Relaxed structures: Fm-3m K2SiF6(110) on Pnma MoO3(100)

2 cells of K2SiF6(110) on 6 of MoO3(100), with [001] along [001]; the film is strained by −1.1% and −1.3% in the plane and +1.2% along its normal. The learned potential PET-MAD placed the film on the substrate, for up to three pairs of terminations. DFT then relaxed up to 6 Å on each side of the interface, with the rest of the substrate held and the rest of the film rigid, and the same atoms of each slab alone.

The interface (84 F, 28 K, 36 Mo, 108 O and 14 Si atoms), relaxed in r2SCAN+rVV10:
270
Lattice="0 7.8029 0 -11.0606 0 0 0 0 56" pbc="T T F"
O -10.141 0.112 7.505
O -6.455 0.112 7.505
O -2.768 0.112 7.505
O -10.141 4.014 7.505
O -6.455 4.014 7.505
O -2.768 4.014 7.505
Mo -10.141 0.282 9.162
Mo -6.454 0.282 9.162
Mo -2.768 0.282 9.162
Mo -10.141 4.184 9.162
Mo -6.454 4.184 9.162
Mo -2.768 4.184 9.162
O -10.143 2.015 9.378
O -6.456 2.015 9.378
O -2.769 2.015 9.378
O -10.143 5.917 9.378
O -6.456 5.917 9.378
O -2.769 5.917 9.378
O -8.299 3.886 9.703
O -4.612 3.886 9.703
O -0.925 3.886 9.703
O -8.299 7.787 9.703
O -4.612 7.787 9.703
O -0.925 7.787 9.703
O -10.143 0.001 11.54
O -6.456 0.001 11.54
O -2.77 0.001 11.54
O -10.143 3.903 11.54
O -6.456 3.903 11.54
O -2.77 3.903 11.54
O -8.3 1.88 11.839
O -4.614 1.88 11.839
O -0.927 1.88 11.839
O -8.3 5.781 11.839
O -4.614 5.781 11.839
O -0.927 5.781 11.839
Mo -8.297 3.609 12.067
Mo -4.61 3.609 12.067
Mo -0.923 3.609 12.067
Mo -8.297 7.51 12.067
Mo -4.61 7.51 12.067
Mo -0.923 7.51 12.067
O -8.296 3.767 13.732
O -4.609 3.767 13.732
O -0.922 3.767 13.732
O -8.296 7.669 13.732
O -4.609 7.669 13.732
O -0.922 7.669 13.732
O -10.139 1.817 14.327
O -6.452 1.817 14.327
O -2.765 1.817 14.327
O -10.139 5.718 14.327
O -6.452 5.718 14.327
O -2.765 5.718 14.327
Mo -10.139 1.651 15.993
Mo -6.452 1.651 15.993
Mo -2.765 1.651 15.993
Mo -10.139 5.553 15.993
Mo -6.452 5.553 15.993
Mo -2.765 5.553 15.993
O -10.139 3.819 16.215
O -6.452 3.819 16.215
O -2.765 3.819 16.215
O -10.139 7.721 16.215
O -6.452 7.721 16.215
O -2.765 7.721 16.215
O -8.296 1.95 16.523
O -4.609 1.95 16.523
O -0.922 1.95 16.523
O -8.296 5.852 16.523
O -4.609 5.852 16.523
O -0.922 5.852 16.523
O -10.139 1.951 18.344
O -6.452 1.951 18.344
O -2.765 1.951 18.344
O -10.139 5.853 18.344
O -6.452 5.853 18.344
O -2.765 5.853 18.344
O -8.296 0.082 18.652
O -4.609 0.082 18.652
O -0.922 0.082 18.652
O -8.296 3.984 18.652
O -4.609 3.984 18.652
O -0.922 3.984 18.652
Mo -8.296 2.25 18.874
Mo -4.609 2.25 18.874
Mo -0.922 2.25 18.874
Mo -8.296 6.152 18.874
Mo -4.609 6.152 18.874
Mo -0.922 6.152 18.874
O -8.296 2.085 20.54
O -4.609 2.085 20.54
O -0.922 2.085 20.54
O -8.296 5.986 20.54
O -4.609 5.986 20.54
O -0.922 5.986 20.54
O -10.139 0.134 21.135
O -6.452 0.134 21.135
O -2.765 0.134 21.135
O -10.139 4.035 21.135
O -6.452 4.035 21.135
O -2.765 4.035 21.135
Mo -10.137 0.306 22.797
Mo -6.452 0.302 22.796
Mo -2.767 0.306 22.797
Mo -10.136 4.204 22.797
Mo -6.452 4.199 22.797
Mo -2.767 4.204 22.797
O -10.133 2.035 23.014
O -6.452 2.032 23.022
O -2.77 2.035 23.013
O -10.13 5.934 23.014
O -6.451 5.931 23.021
O -2.772 5.934 23.014
O -8.29 0.021 23.335
O -4.614 0.023 23.333
O -0.921 0.022 23.311
O -8.29 3.884 23.336
O -4.614 3.883 23.335
O -0.921 3.89 23.314
O -2.766 0.014 25.15
O -10.137 3.888 25.115
O -2.765 3.887 25.112
O -10.138 0.013 25.152
O -6.452 0.018 25.218
O -6.453 3.885 25.171
O -8.288 5.782 25.342
O -4.616 5.784 25.336
O -0.921 5.78 25.326
O -8.301 1.873 25.619
O -4.602 1.874 25.622
O -0.922 1.868 25.584
Mo -8.303 3.619 25.683
Mo -4.599 3.621 25.681
Mo -0.921 3.617 25.663
Mo -8.304 7.488 25.697
Mo -4.599 7.488 25.697
Mo -0.922 7.489 25.68
O -8.381 3.97 27.314
O -4.516 3.978 27.31
O -0.926 3.956 27.291
O -0.929 7.481 27.341
O -8.389 7.473 27.365
O -4.507 7.465 27.364
F -7.594 1.848 28.891
F -5.16 1.846 28.901
F -2.081 1.85 28.879
F -10.698 1.851 28.868
Si -6.382 1.847 30.044
Si -0.855 1.852 30.027
F -6.383 0.151 30.097
F -0.852 0.16 30.1
F -6.381 3.544 30.093
F -0.855 3.543 30.09
K -9.144 3.748 30.08
K -3.623 3.748 30.091
K -9.148 7.763 30.112
K -3.618 7.756 30.101
F -7.58 1.849 31.279
F -5.19 1.847 31.285
F -10.713 1.855 31.261
F -2.05 1.853 31.268
F -10.34 5.745 31.678
F -7.955 5.743 31.68
F -4.809 5.745 31.681
F -2.424 5.745 31.678
K -0.851 3.749 32.892
K -6.383 3.752 32.897
F -9.149 4.05 32.887
F -3.615 4.051 32.888
Si -9.149 5.741 32.888
Si -3.615 5.742 32.889
F -9.148 7.433 32.892
F -3.615 7.434 32.892
K -6.382 7.732 32.895
K -0.852 7.738 32.889
F -10.347 5.74 34.085
F -7.951 5.739 34.086
F -4.812 5.74 34.087
F -2.416 5.741 34.085
F -10.725 1.834 34.559
F -7.568 1.836 34.562
F -5.194 1.834 34.559
F -2.038 1.836 34.562
F -6.38 0.137 35.767
F -0.85 0.137 35.767
Si -6.38 1.835 35.767
Si -0.85 1.835 35.767
F -6.38 3.534 35.767
F -0.85 3.534 35.767
K -9.145 3.799 35.767
K -3.615 3.799 35.767
K -9.145 7.674 35.767
K -3.615 7.674 35.767
F -10.722 1.835 36.972
F -7.564 1.835 36.977
F -5.192 1.835 36.972
F -2.034 1.835 36.977
F -10.333 5.737 37.389
F -7.96 5.736 37.387
F -4.803 5.737 37.389
F -2.429 5.736 37.387
K -6.38 3.773 38.595
K -0.85 3.773 38.595
F -9.146 4.038 38.595
F -3.615 4.038 38.595
Si -9.145 5.737 38.595
Si -3.615 5.737 38.595
F -9.145 7.435 38.595
F -3.615 7.435 38.595
K -6.38 7.7 38.595
K -0.85 7.7 38.595
F -10.33 5.737 39.805
F -7.957 5.737 39.8
F -4.799 5.737 39.805
F -2.426 5.737 39.8
F -10.725 1.834 40.214
F -7.568 1.836 40.217
F -5.194 1.834 40.214
F -2.038 1.836 40.217
F -6.38 0.137 41.423
F -0.85 0.137 41.423
Si -6.38 1.835 41.422
Si -0.85 1.835 41.422
F -6.38 3.534 41.422
F -0.85 3.534 41.422
K -9.145 3.799 41.423
K -3.615 3.799 41.423
K -9.145 7.674 41.423
K -3.615 7.674 41.423
F -10.722 1.835 42.628
F -7.564 1.835 42.632
F -5.192 1.835 42.628
F -2.034 1.835 42.632
F -10.347 5.739 43.128
F -7.948 5.736 43.127
F -4.817 5.739 43.128
F -2.418 5.736 43.127
K -6.382 3.74 44.292
K -0.851 3.74 44.292
F -9.147 4.047 44.323
F -3.617 4.047 44.323
Si -9.147 5.738 44.32
Si -3.616 5.738 44.32
F -9.148 7.429 44.32
F -3.617 7.429 44.32
K -6.382 7.733 44.293
K -0.852 7.733 44.293
F -10.336 5.74 45.534
F -7.958 5.738 45.532
F -4.806 5.74 45.534
F -2.428 5.738 45.532
F -10.725 1.836 45.929
F -7.571 1.837 45.929
F -5.194 1.836 45.929
F -2.041 1.837 45.929
F -6.381 0.14 47.124
F -0.851 0.14 47.124
F -6.383 3.537 47.118
F -0.853 3.537 47.118
K -9.147 3.718 47.093
K -3.617 3.718 47.093
K -9.146 7.761 47.101
K -3.616 7.761 47.101
Si -6.383 1.838 47.173
Si -0.853 1.838 47.173
F -10.69 1.841 48.311
F -7.606 1.84 48.311
F -5.16 1.841 48.311
F -2.075 1.84 48.311

The strained slab of Fm-3m K2SiF6(110) alone (84 F, 28 K and 14 Si atoms), relaxed in r2SCAN+rVV10:
126
Lattice="0 7.8029 0 -11.0606 0 0 0 0 33.6" pbc="T T F"
F -10.688 1.817 7.109
F -7.606 1.818 7.11
F -5.157 1.818 7.109
F -2.075 1.817 7.11
Si -6.381 1.816 8.245
Si -0.851 1.817 8.245
F -6.381 0.119 8.301
F -0.85 0.119 8.302
F -6.381 3.514 8.305
F -0.851 3.514 8.304
K -9.146 3.688 8.308
K -3.616 3.688 8.308
K -9.146 7.747 8.305
K -3.615 7.747 8.305
F -10.719 1.815 9.492
F -7.573 1.815 9.492
F -5.189 1.815 9.491
F -2.042 1.815 9.492
F -10.337 5.717 9.874
F -7.954 5.717 9.874
F -4.807 5.717 9.874
F -2.424 5.717 9.874
K -6.38 3.722 11.101
K -0.849 3.722 11.101
F -9.145 4.025 11.085
F -3.615 4.025 11.085
Si -9.145 5.717 11.085
Si -3.615 5.717 11.085
F -9.145 7.409 11.086
F -3.614 7.408 11.086
K -6.38 7.71 11.1
K -0.85 7.71 11.1
F -10.343 5.716 12.282
F -7.947 5.716 12.281
F -4.813 5.716 12.282
F -2.417 5.716 12.281
F -10.722 1.813 12.764
F -7.565 1.815 12.767
F -5.191 1.813 12.764
F -2.035 1.815 12.767
F -6.377 0.115 13.972
F -0.847 0.115 13.972
Si -6.377 1.814 13.972
Si -0.847 1.814 13.972
F -6.377 3.513 13.972
F -0.847 3.513 13.972
K -9.142 3.778 13.972
K -3.612 3.778 13.972
K -9.142 7.653 13.973
K -3.612 7.653 13.973
F -10.719 1.814 15.177
F -7.561 1.814 15.182
F -5.189 1.814 15.177
F -2.031 1.814 15.182
F -10.33 5.716 15.594
F -7.957 5.715 15.592
F -4.8 5.716 15.594
F -2.426 5.715 15.592
K -6.377 3.751 16.8
K -0.847 3.751 16.8
F -9.143 4.017 16.8
F -3.612 4.017 16.8
Si -9.142 5.715 16.8
Si -3.612 5.715 16.8
F -9.142 7.414 16.799
F -3.612 7.414 16.799
K -6.377 7.679 16.8
K -0.847 7.679 16.8
F -10.327 5.715 18.01
F -7.954 5.715 18.005
F -4.796 5.715 18.01
F -2.423 5.715 18.005
F -10.722 1.813 18.419
F -7.565 1.815 18.422
F -5.191 1.813 18.419
F -2.035 1.815 18.422
F -6.377 0.115 19.628
F -0.847 0.115 19.628
Si -6.377 1.814 19.627
Si -0.847 1.814 19.627
F -6.377 3.513 19.627
F -0.847 3.513 19.627
K -9.142 3.778 19.628
K -3.612 3.778 19.628
K -9.142 7.653 19.628
K -3.612 7.653 19.628
F -10.719 1.814 20.833
F -7.561 1.814 20.837
F -5.189 1.814 20.833
F -2.031 1.814 20.837
F -10.344 5.717 21.333
F -7.945 5.715 21.332
F -4.814 5.717 21.333
F -2.415 5.715 21.332
K -6.379 3.719 22.497
K -0.848 3.719 22.497
F -9.144 4.026 22.528
F -3.614 4.026 22.528
Si -9.144 5.717 22.525
Si -3.613 5.717 22.525
F -9.145 7.408 22.525
F -3.614 7.408 22.525
K -6.379 7.712 22.498
K -0.849 7.712 22.498
F -10.333 5.719 23.739
F -7.955 5.717 23.737
F -4.803 5.719 23.739
F -2.425 5.717 23.737
F -10.722 1.815 24.134
F -7.568 1.816 24.134
F -5.191 1.815 24.134
F -2.038 1.816 24.134
F -6.378 0.119 25.329
F -0.848 0.119 25.329
F -6.38 3.516 25.323
F -0.85 3.516 25.323
K -9.144 3.696 25.299
K -3.614 3.696 25.299
K -9.143 7.74 25.306
K -3.613 7.74 25.306
Si -6.38 1.817 25.378
Si -0.85 1.817 25.378
F -10.687 1.82 26.516
F -7.603 1.819 26.516
F -5.157 1.82 26.516
F -2.072 1.819 26.516
